Relaxed structures from a DFT study of interstitial H at the coincidence interface of Si-terminated NiSi2(111) with Ta-terminated WC-type TaN(0001)

They can include metastable forms and reference structures, such as a clean host or a free molecule. Learned potentials proposed many of the starting structures, and made any amorphous part.

A periodic cell (HN36Ni35Si70Ta48), relaxed in r2SCAN with the first 45 atoms held:
190
Lattice="9.52 3.2978 0 -7.616 6.5957 0 0 0 26.9676" pbc="T T T"
Si 3.81 4.396 0.139
N -1.902 5.495 21.661
N 4.791 1.666 21.769
N 1.925 2.19 21.811
N -0.964 2.732 21.757
N 6.663 3.867 21.811
N 0.955 4.912 21.769
N -4.764 6.065 21.757
N -7.614 6.595 21.839
N 5.684 6.611 21.769
N 2.842 7.132 21.811
N 0.023 7.69 21.757
N 3.81 4.396 21.869
Ta -2.245 3.911 23.131
Ta -0.358 5.991 23.131
Ta -3.103 6.585 23.131
Ta 6.404 2.234 23.228
Ta 0.64 3.231 23.228
Ta 4.386 7.724 23.228
Ta -1.256 1.156 23.312
Ta -5.983 7.106 23.312
Ta 1.533 8.225 23.312
Ta 3.572 2.708 23.351
Ta 5.392 5.034 23.351
Ta 2.467 5.447 23.351
Si -1.953 3.098 25.421
Si 5.538 3.337 25.393
Si 2.029 3.43 25.393
Si 3.864 6.422 25.393
Si -7.614 6.595 25.382
Si -3.953 6.738 25.421
Si 0.2 6.65 25.421
Ni -1.902 5.495 25.767
Ni 0.037 2.178 26.053
Ni -5.744 5.476 26.053
Ni 0.002 8.833 26.053
Ni 3.757 2.24 26.371
Ni 5.704 5.428 26.371
Ni 1.97 5.52 26.371
Si -3.798 4.416 26.811
Si -0.019 4.393 26.811
Si -1.889 7.677 26.811
Si 1.878 1.098 26.934
Si 7.633 4.372 26.934
Si 1.92 7.719 26.934
Si -1.892 5.49 1.296
Si 0.01 2.187 1.438
Si -5.702 5.493 1.437
Si 0.018 8.787 1.437
Si 3.818 2.209 1.627
Si 1.937 5.484 1.629
Si 5.714 5.474 1.628
Ni -3.788 4.441 2.235
Ni -0.033 4.366 2.235
Ni -1.845 7.657 2.237
Ni 1.887 1.072 2.3
Ni 7.668 4.367 2.3
Ni 1.919 7.727 2.303
Ni 3.826 4.388 2.45
Si -1.912 3.287 3.049
Si -3.776 6.608 3.05
Si 1.893 3.281 3.068
Si 5.752 3.267 3.069
Si -7.595 6.588 3.114
Si 0.032 6.562 3.051
Si 3.835 6.616 3.07
Si 1.928 1.08 4.627
Si -3.779 4.421 4.587
Si -0.006 4.358 4.587
Si 7.66 4.373 4.627
Si -1.835 7.659 4.59
Si 1.934 7.695 4.63
Si 3.84 4.381 4.7
Ni -1.924 3.27 5.384
Ni 1.915 3.283 5.384
Ni 5.757 3.264 5.387
Ni 0.065 6.534 5.389
Ni -3.752 6.625 5.388
Ni 3.848 6.599 5.387
Ni -7.577 6.585 5.455
Si 0.027 8.743 6.146
Si 0.012 2.214 6.161
Si 3.837 2.208 6.204
Si -5.639 5.487 6.158
Si -1.869 5.473 6.179
Si 1.964 5.467 6.213
Si 5.723 5.463 6.209
Si -1.893 3.289 7.739
Si 1.941 3.301 7.729
Si 5.742 3.256 7.733
Si 0.048 6.528 7.745
Si -3.723 6.591 7.745
Si 3.874 6.566 7.732
Si -7.561 6.581 7.751
Ni 0.045 2.241 8.447
Ni -5.609 5.449 8.439
Ni 0.013 8.738 8.42
Ni 3.85 2.218 8.536
Ni 5.716 5.449 8.547
Ni -1.854 5.463 8.47
Ni 1.992 5.449 8.556
Si 1.944 1.062 9.173
Si 7.685 4.374 9.157
Si 1.944 7.686 9.166
Si -3.673 4.377 9.433
Si -1.88 7.602 9.392
Si 3.856 4.361 9.467
Si 0.002 4.451 9.456
Si -5.628 5.416 10.729
Si 0.049 8.783 10.716
Si 0.092 2.243 10.754
Si 3.861 2.178 10.91
Si 5.752 5.449 10.907
Si 1.986 5.463 10.925
Ni 1.888 1.028 11.397
Ni 7.76 4.354 11.376
Ni 1.98 7.743 11.39
Ni -1.833 7.786 11.688
Ni -3.778 4.248 11.814
Ni 0.172 4.405 11.844
Ni 3.869 4.354 11.918
Si -7.574 6.569 12.334
Si -1.624 3.007 12.382
Si 5.968 3.425 12.411
Si -1.873 5.511 12.447
Si -4.199 6.434 12.424
Si 3.709 6.616 12.424
Si 0.208 6.902 12.37
Si 1.988 3.072 12.451
H 4.741 1.659 13.627
Ta 1.602 0.596 14.438
Ta 8.19 4.388 14.418
Ta 1.616 8.201 14.436
Ta 5.338 4.966 14.545
Ta 2.54 5.452 14.544
Ta 3.49 2.803 14.607
Ta 0.576 3.313 14.575
Ta -2.301 3.863 14.617
Ta -5.043 4.439 14.578
Ta -0.3 5.984 14.616
Ta -3.135 6.641 14.644
Ta -1.256 8.752 14.576
N 0.002 0.002 15.909
N 1.897 2.224 15.995
N -0.99 2.729 16.003
N 6.64 3.84 15.977
N 3.8 4.413 16.04
N -4.763 6.083 16.02
N 2.867 7.133 15.979
N 0.03 7.685 16.009
N 4.761 1.674 16.071
N 0.958 4.931 16.051
N -1.911 5.493 16.075
N 5.685 6.591 16.053
Ta 1.576 0.558 17.424
Ta 8.246 4.389 17.416
Ta 1.593 8.249 17.419
Ta 6.356 2.203 17.459
Ta 3.484 2.756 17.477
Ta 0.626 3.291 17.455
Ta -2.231 3.84 17.465
Ta -5.087 4.405 17.455
Ta 5.39 4.945 17.463
Ta 2.537 5.501 17.464
Ta -0.313 6.046 17.466
Ta -3.179 6.604 17.475
N -0.002 0.001 18.885
N 4.762 1.665 18.906
N 1.903 2.194 18.905
N -0.954 2.731 18.889
N 6.667 3.854 18.9
N 3.806 4.401 18.922
N 0.961 4.939 18.901
N -1.905 5.496 18.887
N -4.777 6.054 18.893
N 5.696 6.59 18.902
N 2.848 7.147 18.9
N 0.013 7.705 18.89
Ta 6.357 2.211 20.349
Ta 0.64 3.284 20.349
Ta -2.229 3.837 20.315
Ta -0.305 6.044 20.316
Ta -3.177 6.607 20.318
Ta 4.428 7.697 20.349
Ta 1.583 0.553 20.36
Ta 3.495 2.755 20.384
Ta 8.25 4.392 20.357
Ta 5.387 4.948 20.381
Ta 2.541 5.49 20.381
Ta 1.592 8.246 20.358

A periodic cell (HN36Ni35Si70Ta48), relaxed in r2SCAN with the first 45 atoms held:
190
Lattice="9.52 3.2978 0 -7.616 6.5957 0 0 0 26.9676" pbc="T T T"
Si 3.81 4.396 0.139
N -1.902 5.495 21.661
N 4.791 1.666 21.769
N 1.925 2.19 21.811
N -0.964 2.732 21.757
N 6.663 3.867 21.811
N 0.955 4.912 21.769
N -4.764 6.065 21.757
N -7.614 6.595 21.839
N 5.684 6.611 21.769
N 2.842 7.132 21.811
N 0.023 7.69 21.757
N 3.81 4.396 21.869
Ta -2.245 3.911 23.131
Ta -0.358 5.991 23.131
Ta -3.103 6.585 23.131
Ta 6.404 2.234 23.228
Ta 0.64 3.231 23.228
Ta 4.386 7.724 23.228
Ta -1.256 1.156 23.312
Ta -5.983 7.106 23.312
Ta 1.533 8.225 23.312
Ta 3.572 2.708 23.351
Ta 5.392 5.034 23.351
Ta 2.467 5.447 23.351
Si -1.953 3.098 25.421
Si 5.538 3.337 25.393
Si 2.029 3.43 25.393
Si 3.864 6.422 25.393
Si -7.614 6.595 25.382
Si -3.953 6.738 25.421
Si 0.2 6.65 25.421
Ni -1.902 5.495 25.767
Ni 0.037 2.178 26.053
Ni -5.744 5.476 26.053
Ni 0.002 8.833 26.053
Ni 3.757 2.24 26.371
Ni 5.704 5.428 26.371
Ni 1.97 5.52 26.371
Si -3.798 4.416 26.811
Si -0.019 4.393 26.811
Si -1.889 7.677 26.811
Si 1.878 1.098 26.934
Si 7.633 4.372 26.934
Si 1.92 7.719 26.934
Si -1.899 5.497 1.298
Si 0.003 2.195 1.438
Si -5.711 5.501 1.439
Si 0.01 8.795 1.438
Si 3.807 2.217 1.63
Si 1.929 5.493 1.63
Si 5.704 5.482 1.629
Ni -0.041 4.377 2.239
Ni -3.798 4.45 2.235
Ni -1.855 7.667 2.237
Ni 1.874 1.08 2.305
Ni 7.658 4.378 2.302
Ni 1.909 7.736 2.304
Ni 3.815 4.397 2.454
Si -1.923 3.3 3.052
Si 1.881 3.291 3.076
Si 5.742 3.278 3.073
Si -7.609 6.597 3.123
Si -3.788 6.62 3.052
Si 0.019 6.575 3.055
Si 3.823 6.627 3.073
Si 1.902 1.094 4.634
Si -3.8 4.44 4.589
Si -0.023 4.378 4.593
Si 7.64 4.394 4.631
Si -1.857 7.679 4.591
Si 1.914 7.711 4.634
Si 3.819 4.398 4.706
Ni -1.945 3.297 5.388
Ni 1.894 3.298 5.396
Ni 5.739 3.284 5.392
Ni -3.775 6.645 5.388
Ni 0.04 6.558 5.394
Ni 3.828 6.617 5.392
Ni -7.606 6.597 5.469
Si -0.016 2.231 6.166
Si 3.821 2.227 6.212
Si -5.661 5.506 6.165
Si -1.893 5.499 6.188
Si 1.938 5.489 6.214
Si 5.703 5.484 6.214
Si -0.001 8.76 6.173
Si -1.926 3.32 7.745
Si 1.911 3.322 7.741
Si 5.716 3.284 7.739
Si -3.755 6.618 7.745
Si 3.845 6.593 7.738
Si -7.603 6.597 7.766
Si 0.013 6.558 7.75
Ni -5.638 5.476 8.45
Ni 3.831 2.244 8.547
Ni 0.002 2.261 8.451
Ni -1.889 5.497 8.483
Ni -0.033 8.758 8.463
Ni 1.954 5.479 8.552
Ni 5.691 5.479 8.552
Si 1.911 1.092 9.161
Si 7.646 4.395 9.186
Si 1.916 7.715 9.18
Si -3.703 4.403 9.448
Si 3.824 4.399 9.447
Si -0.036 4.469 9.442
Si -1.925 7.614 9.45
Si 0.034 2.249 10.752
Si -5.653 5.453 10.75
Si -0.039 8.781 10.768
Si 3.828 2.221 10.916
Si 1.94 5.493 10.912
Si 5.712 5.479 10.919
Ni 1.865 1.077 11.38
Ni 7.693 4.348 11.415
Ni 1.932 7.782 11.406
Ni -3.827 4.293 11.823
Ni 0.115 4.416 11.812
Ni -1.95 7.755 11.819
Ni 3.809 4.402 11.882
Si 0.063 0.024 12.305
Si -1.678 3.01 12.387
Si 1.944 3.122 12.437
Si 5.821 3.394 12.423
Si -4.15 6.56 12.383
Si 3.657 6.656 12.438
Si 0.18 6.86 12.354
Si -1.895 5.486 12.463
H 0.281 9.268 13.673
Ta 1.613 0.601 14.429
Ta 8.209 4.423 14.436
Ta 1.641 8.163 14.424
Ta 5.345 4.97 14.549
Ta 2.548 5.44 14.549
Ta 3.531 2.781 14.558
Ta 0.585 3.312 14.577
Ta -2.293 3.866 14.624
Ta -5.03 4.44 14.578
Ta -0.295 5.969 14.621
Ta -3.122 6.653 14.629
Ta -1.293 8.74 14.595
N 0.003 0 15.907
N 1.909 2.22 15.981
N -0.986 2.721 16.003
N 6.642 3.844 15.982
N 3.81 4.398 16.03
N -4.759 6.085 16.016
N 2.874 7.13 15.97
N 0.035 7.677 16.009
N 4.762 1.67 16.063
N 0.968 4.926 16.055
N -1.904 5.497 16.077
N 5.689 6.593 16.057
Ta 1.58 0.556 17.419
Ta 8.249 4.387 17.419
Ta 1.597 8.247 17.416
Ta 3.488 2.752 17.465
Ta 0.632 3.287 17.454
Ta -2.227 3.841 17.467
Ta -5.083 4.406 17.453
Ta 5.393 4.944 17.462
Ta 2.543 5.496 17.461
Ta -0.308 6.044 17.466
Ta -3.176 6.603 17.47
Ta -1.258 8.796 17.457
N 4.763 1.664 18.904
N 1.907 2.192 18.901
N -0.951 2.73 18.89
N 6.669 3.852 18.9
N 3.808 4.397 18.919
N 0.965 4.937 18.901
N -1.903 5.496 18.887
N -4.774 6.054 18.891
N -7.615 6.595 18.883
N 5.699 6.59 18.901
N 2.85 7.146 18.899
N 0.016 7.703 18.889
Ta 6.358 2.21 20.348
Ta 0.641 3.283 20.348
Ta -2.228 3.837 20.315
Ta -0.303 6.044 20.315
Ta -3.176 6.607 20.316
Ta 4.429 7.697 20.348
Ta 1.584 0.552 20.358
Ta 3.497 2.754 20.381
Ta 8.251 4.391 20.357
Ta 5.388 4.947 20.381
Ta 2.543 5.489 20.38
Ta 1.594 8.245 20.356

A periodic cell (HN36Ni35Si70Ta48), relaxed in r2SCAN with the first 45 atoms held:
190
Lattice="9.52 3.2978 0 -7.616 6.5957 0 0 0 26.9676" pbc="T T T"
Si 3.81 4.396 0.139
N -1.902 5.495 21.661
N 4.791 1.666 21.769
N 1.925 2.19 21.811
N -0.964 2.732 21.757
N 6.663 3.867 21.811
N 0.955 4.912 21.769
N -4.764 6.065 21.757
N -7.614 6.595 21.839
N 5.684 6.611 21.769
N 2.842 7.132 21.811
N 0.023 7.69 21.757
N 3.81 4.396 21.869
Ta -2.245 3.911 23.131
Ta -0.358 5.991 23.131
Ta -3.103 6.585 23.131
Ta 6.404 2.234 23.228
Ta 0.64 3.231 23.228
Ta 4.386 7.724 23.228
Ta -1.256 1.156 23.312
Ta -5.983 7.106 23.312
Ta 1.533 8.225 23.312
Ta 3.572 2.708 23.351
Ta 5.392 5.034 23.351
Ta 2.467 5.447 23.351
Si -1.953 3.098 25.421
Si 5.538 3.337 25.393
Si 2.029 3.43 25.393
Si 3.864 6.422 25.393
Si -7.614 6.595 25.382
Si -3.953 6.738 25.421
Si 0.2 6.65 25.421
Ni -1.902 5.495 25.767
Ni 0.037 2.178 26.053
Ni -5.744 5.476 26.053
Ni 0.002 8.833 26.053
Ni 3.757 2.24 26.371
Ni 5.704 5.428 26.371
Ni 1.97 5.52 26.371
Si -3.798 4.416 26.811
Si -0.019 4.393 26.811
Si -1.889 7.677 26.811
Si 1.878 1.098 26.934
Si 7.633 4.372 26.934
Si 1.92 7.719 26.934
Si -1.902 5.484 1.298
Si 0 2.181 1.439
Si -5.713 5.488 1.438
Si 0.007 8.782 1.437
Si 3.804 2.202 1.628
Si 1.925 5.477 1.629
Si 5.701 5.467 1.63
Ni -3.8 4.434 2.235
Ni -0.044 4.359 2.237
Ni -1.858 7.65 2.235
Ni 1.871 1.064 2.303
Ni 7.654 4.361 2.304
Ni 1.906 7.72 2.303
Ni 3.811 4.38 2.452
Si -1.926 3.281 3.052
Si 1.878 3.272 3.075
Si 5.737 3.258 3.072
Si -3.791 6.601 3.05
Si 0.016 6.555 3.052
Si 3.82 6.609 3.07
Si 1.908 9.876 3.121
Si 1.897 1.064 4.632
Si -0.029 4.345 4.591
Si -3.804 4.409 4.588
Si 7.633 4.361 4.633
Si -1.862 7.647 4.588
Si 1.908 7.679 4.631
Si 3.812 4.366 4.704
Ni 5.729 3.248 5.39
Ni -1.95 3.262 5.388
Ni 1.888 3.264 5.395
Ni 0.034 6.522 5.388
Ni -3.78 6.612 5.387
Ni 3.821 6.585 5.386
Ni 1.909 9.862 5.466
Si -0.02 2.195 6.167
Si 3.811 2.19 6.216
Si 5.696 5.447 6.207
Si -5.666 5.472 6.16
Si -1.899 5.463 6.186
Si 1.933 5.453 6.21
Si -0.007 8.724 6.166
Si 5.703 3.233 7.738
Si -1.931 3.272 7.744
Si 1.903 3.276 7.742
Si 0.005 6.508 7.746
Si 3.838 6.546 7.731
Si -3.763 6.573 7.745
Si 1.912 9.849 7.762
Ni -5.644 5.428 8.443
Ni -0.042 8.709 8.45
Ni -0.002 2.212 8.452
Ni -1.896 5.447 8.48
Ni 1.949 5.433 8.545
Ni 5.68 5.426 8.541
Ni 3.816 2.193 8.557
Si 1.901 1.041 9.181
Si 7.637 4.347 9.174
Si 1.905 7.666 9.167
Si -3.711 4.343 9.435
Si -0.037 4.419 9.443
Si -1.934 7.567 9.445
Si 3.813 4.348 9.453
Si -5.673 5.381 10.734
Si 0.041 2.18 10.755
Si -0.044 8.729 10.754
Si 3.816 2.159 10.93
Si 1.939 5.442 10.912
Si 5.711 5.406 10.903
Ni 1.858 0.986 11.413
Ni 7.689 4.295 11.395
Ni 1.93 7.725 11.388
Ni -3.81 4.198 11.81
Ni 0.13 4.347 11.802
Ni -1.952 7.701 11.812
Ni 3.813 4.349 11.882
Si -4.097 6.405 12.297
Si 1.905 9.845 12.336
Si -1.675 2.948 12.388
Si 5.845 3.358 12.436
Si 3.659 6.61 12.436
Si 0.184 6.859 12.371
Si 1.955 3.05 12.456
Si -1.854 5.429 12.454
H 3.284 1.218 13.783
Ta 1.573 0.602 14.419
Ta 8.192 4.381 14.423
Ta 1.612 8.186 14.429
Ta 3.536 2.856 14.605
Ta 0.574 3.314 14.579
Ta -2.292 3.853 14.618
Ta -5.035 4.443 14.573
Ta 5.347 4.975 14.55
Ta 2.549 5.456 14.565
Ta -0.293 5.976 14.622
Ta -3.103 6.645 14.607
Ta -1.251 8.742 14.586
N 0.009 0.004 15.896
N 1.905 2.226 15.984
N -0.985 2.729 16.013
N 6.643 3.845 15.981
N -4.758 6.087 16.009
N 2.875 7.138 15.983
N 0.036 7.679 16.017
N 4.765 1.676 16.055
N 3.816 4.427 16.054
N 0.969 4.932 16.06
N -1.911 5.502 16.061
N 5.69 6.6 16.055
Ta 1.581 0.56 17.417
Ta 8.249 4.391 17.417
Ta 1.598 8.25 17.419
Ta 6.359 2.203 17.456
Ta 3.49 2.757 17.473
Ta 0.631 3.292 17.456
Ta -2.227 3.845 17.464
Ta -5.083 4.411 17.452
Ta 5.397 4.95 17.467
Ta 2.542 5.504 17.47
Ta -0.309 6.047 17.466
Ta -3.176 6.608 17.464
N 0.002 0.002 18.884
N 4.763 1.665 18.903
N 1.907 2.195 18.902
N -0.951 2.733 18.89
N 6.67 3.854 18.901
N 3.81 4.402 18.924
N 0.964 4.94 18.904
N -1.904 5.499 18.885
N -4.773 6.057 18.889
N 5.7 6.594 18.902
N 2.851 7.151 18.902
N 0.016 7.705 18.89
Ta 6.358 2.211 20.348
Ta 0.641 3.284 20.348
Ta -2.228 3.839 20.315
Ta -0.304 6.045 20.315
Ta -3.176 6.608 20.315
Ta 4.429 7.699 20.348
Ta 1.584 0.554 20.357
Ta 3.497 2.755 20.383
Ta 8.251 4.392 20.357
Ta 5.389 4.949 20.382
Ta 2.543 5.491 20.383
Ta 1.594 8.248 20.357

A periodic cell (HN36Ni35Si70Ta48), relaxed in r2SCAN with the first 45 atoms held:
190
Lattice="9.52 3.2978 0 -7.616 6.5957 0 0 0 26.9676" pbc="T T T"
Si 3.81 4.396 0.139
N -1.902 5.495 21.661
N 4.791 1.666 21.769
N 1.925 2.19 21.811
N -0.964 2.732 21.757
N 6.663 3.867 21.811
N 0.955 4.912 21.769
N -4.764 6.065 21.757
N -7.614 6.595 21.839
N 5.684 6.611 21.769
N 2.842 7.132 21.811
N 0.023 7.69 21.757
N 3.81 4.396 21.869
Ta -2.245 3.911 23.131
Ta -0.358 5.991 23.131
Ta -3.103 6.585 23.131
Ta 6.404 2.234 23.228
Ta 0.64 3.231 23.228
Ta 4.386 7.724 23.228
Ta -1.256 1.156 23.312
Ta -5.983 7.106 23.312
Ta 1.533 8.225 23.312
Ta 3.572 2.708 23.351
Ta 5.392 5.034 23.351
Ta 2.467 5.447 23.351
Si -1.953 3.098 25.421
Si 5.538 3.337 25.393
Si 2.029 3.43 25.393
Si 3.864 6.422 25.393
Si -7.614 6.595 25.382
Si -3.953 6.738 25.421
Si 0.2 6.65 25.421
Ni -1.902 5.495 25.767
Ni 0.037 2.178 26.053
Ni -5.744 5.476 26.053
Ni 0.002 8.833 26.053
Ni 3.757 2.24 26.371
Ni 5.704 5.428 26.371
Ni 1.97 5.52 26.371
Si -3.798 4.416 26.811
Si -0.019 4.393 26.811
Si -1.889 7.677 26.811
Si 1.878 1.098 26.934
Si 7.633 4.372 26.934
Si 1.92 7.719 26.934
Si -1.937 5.508 1.298
Si -0.04 2.208 1.437
Si -5.751 5.515 1.439
Si -0.033 8.808 1.436
Si 3.757 2.231 1.63
Si 1.88 5.508 1.625
Si 5.651 5.498 1.628
Ni -0.09 4.394 2.24
Ni -3.847 4.463 2.239
Ni -1.905 7.682 2.229
Ni 1.821 1.095 2.305
Ni 7.599 4.399 2.294
Ni 1.86 7.754 2.298
Ni 3.756 4.412 2.454
Si -3.843 6.638 3.041
Si -0.037 6.596 3.048
Si -1.978 3.317 3.053
Si 1.82 3.309 3.079
Si 5.684 3.293 3.063
Si 9.458 3.322 3.111
Si 3.762 6.643 3.069
Si 1.792 1.125 4.631
Si -0.12 4.413 4.595
Si 7.525 4.433 4.619
Si -3.897 4.469 4.591
Si -1.956 7.708 4.579
Si 1.813 7.75 4.625
Si 3.705 4.427 4.705
Ni -2.045 3.333 5.397
Ni 1.779 3.323 5.404
Ni 5.625 3.309 5.378
Ni 9.395 3.348 5.449
Ni -0.061 6.603 5.382
Ni 3.717 6.647 5.386
Ni -3.881 6.679 5.375
Si -5.792 5.554 6.109
Si -0.134 2.263 6.192
Si 3.701 2.259 6.206
Si -1.999 5.543 6.17
Si 1.816 5.521 6.211
Si 5.59 5.513 6.187
Si -0.122 8.8 6.177
Si 5.552 3.319 7.722
Si -0.14 6.612 7.741
Si 3.681 6.648 7.724
Si -3.921 6.669 7.725
Si -2.076 3.371 7.754
Si 1.743 3.361 7.751
Si 9.344 3.368 7.75
Ni -5.844 5.561 8.362
Ni -0.164 2.309 8.502
Ni 3.663 2.28 8.546
Ni 5.528 5.511 8.509
Ni -2.047 5.558 8.456
Ni -0.206 8.815 8.478
Ni 1.784 5.526 8.551
Si 1.739 1.141 9.185
Si 7.47 4.449 9.21
Si 1.754 7.77 9.16
Si -3.938 4.48 9.283
Si 3.632 4.436 9.418
Si -0.218 4.519 9.464
Si -2.103 7.656 9.459
Si -5.924 5.564 10.66
Si -0.207 2.327 10.841
Si 5.438 5.527 10.836
Si -0.266 8.845 10.788
Si 3.624 2.26 10.911
Si 1.723 5.556 10.926
Ni 1.67 1.14 11.414
Ni 1.705 7.852 11.386
Ni -4.154 4.411 11.525
Ni 7.449 4.411 11.452
Ni -0.122 4.489 11.854
Ni 3.62 4.468 11.867
Ni -2.177 7.798 11.866
Si -2.288 3.184 12.188
Si 1.772 3.219 12.417
Si 5.603 3.399 12.414
Si 9.374 3.358 12.353
Si -2.135 5.514 12.443
Si -4.355 6.542 12.41
Si 3.45 6.775 12.417
Si -0.04 6.964 12.38
H -0.843 2.733 13.632
Ta 1.623 8.172 14.413
Ta 1.61 0.576 14.455
Ta 3.543 2.769 14.51
Ta -5.005 4.423 14.54
Ta 8.249 4.361 14.513
Ta 5.409 4.955 14.539
Ta -2.199 3.827 14.616
Ta 2.576 5.442 14.555
Ta -0.285 5.958 14.624
Ta -3.12 6.63 14.619
Ta -1.251 8.747 14.562
Ta 0.654 3.3 14.657
N 1.917 9.877 15.935
N 4.791 1.667 16.038
N 1.946 2.2 16.006
N -3.789 3.29 16.035
N 6.665 3.826 15.998
N 3.84 4.388 16.012
N -4.748 6.071 16.001
N 2.898 7.127 15.963
N 0.046 7.666 16.001
N -0.942 2.713 16.063
N 0.996 4.934 16.071
N -1.891 5.493 16.07
Ta -5.065 4.396 17.441
Ta 8.267 4.376 17.445
Ta -6.016 7.14 17.429
Ta 1.612 8.237 17.417
Ta 3.511 2.745 17.457
Ta 0.655 3.284 17.48
Ta -2.209 3.835 17.472
Ta 5.413 4.938 17.457
Ta 2.566 5.492 17.462
Ta -0.291 6.039 17.467
Ta -3.161 6.597 17.462
Ta -1.244 8.788 17.451
N 4.775 1.658 18.898
N 1.925 2.186 18.907
N -0.939 2.727 18.903
N 6.678 3.845 18.905
N 3.824 4.392 18.917
N 0.98 4.937 18.908
N -1.892 5.493 18.886
N -4.761 6.046 18.889
N -7.602 6.586 18.893
N 5.711 6.586 18.899
N 2.865 7.141 18.897
N 0.027 7.698 18.889
Ta 6.363 2.206 20.348
Ta -2.222 3.835 20.317
Ta -0.297 6.042 20.316
Ta -3.17 6.604 20.314
Ta 4.436 7.694 20.345
Ta 3.504 2.752 20.38
Ta 0.649 3.281 20.354
Ta 8.257 4.388 20.364
Ta 5.395 4.945 20.38
Ta 2.551 5.487 20.381
Ta -6.024 7.145 20.36
Ta 1.6 8.242 20.358
